Relaxed structures from a DFT study of the aqueous cleavage of the Si-F bond of Si(OH)3-F by acid hydrolysis with H3O⁺; 3 further explicit waters

They can include metastable forms and fragments. Learned potentials proposed many of the starting structures.

The reactants' complex (1 F, 12 H, 7 O and 1 Si atoms, charge +1, singlet), relaxed in B3LYP-D4 in a continuum of water:
21
pbc="F F F"
O 0.66 0.175 -2.101
Si 0.633 1.554 -1.266
O 1.567 1.611 0.051
O -0.937 1.922 -0.966
F 1.226 2.68 -2.247
O -2.531 -0.153 -0.076
O 0.703 0.406 2.334
O -0.68 -1.431 1.078
O 0.961 -2.197 -0.815
H 0.802 -0.696 -1.654
H 1.27 1.198 0.9
H -1.152 2.741 -0.491
H -2.068 0.622 -0.473
H -1.459 -0.935 0.591
H -2.921 -0.638 -0.821
H 1.417 0.049 2.89
H 0.182 0.982 2.919
H -0.049 -1.78 0.37
H -0.168 -0.742 1.612
H 0.682 -2.977 -1.323
H 1.864 -2.392 -0.512

The products' complex (1 F, 12 H, 7 O and 1 Si atoms, charge +1, singlet), relaxed in B3LYP-D4 in a continuum of water:
21
pbc="F F F"
O 2.597 1.521 1.613
Si 1.422 0.654 0.899
O 0.121 0.71 1.9
O 1.961 -0.835 0.574
F -2.832 -0.093 -0.941
O -0.566 -0.285 -2.045
O -2.482 0.854 1.197
O 0.888 1.298 -0.525
O 0.587 -2.443 -1.209
H 3.498 1.499 1.256
H 0.21 0.445 2.829
H 1.472 -1.446 -0.027
H -1.497 -0.234 -1.642
H -0.17 -1.191 -1.795
H -0.007 0.393 -1.547
H -2.731 1.794 1.202
H -1.521 0.82 1.448
H 0.579 2.218 -0.549
H -2.673 0.353 0.035
H 0 -3.115 -0.824
H 1.146 -2.916 -1.848

An intermediate (1 F, 12 H, 7 O and 1 Si atoms, charge +1, singlet), relaxed in B3LYP-D4 in a continuum of water:
21
pbc="F F F"
O -1.737 1.175 0.081
Si -1.742 -0.49 0.044
O -0.538 -1.271 0.906
O -2.605 -1.307 -1.095
F -2.916 -0.686 1.212
O 2.299 -0.897 -1.117
O 0.733 2.297 0.755
O 1.704 0.021 1.264
O -0.324 -0.241 -1.333
H -2.435 1.569 0.628
H -0.85 -1.719 1.708
H -2.184 -1.404 -1.96
H 2.15 -0.274 0.412
H 2.557 -1.833 -1.168
H 2.869 -0.43 -1.751
H -0.187 2.032 0.518
H 0.65 2.89 1.519
H 1.382 1.003 1.104
H 0.849 -0.522 1.257
H 0.617 -0.553 -1.242
H -0.292 0.64 -1.743
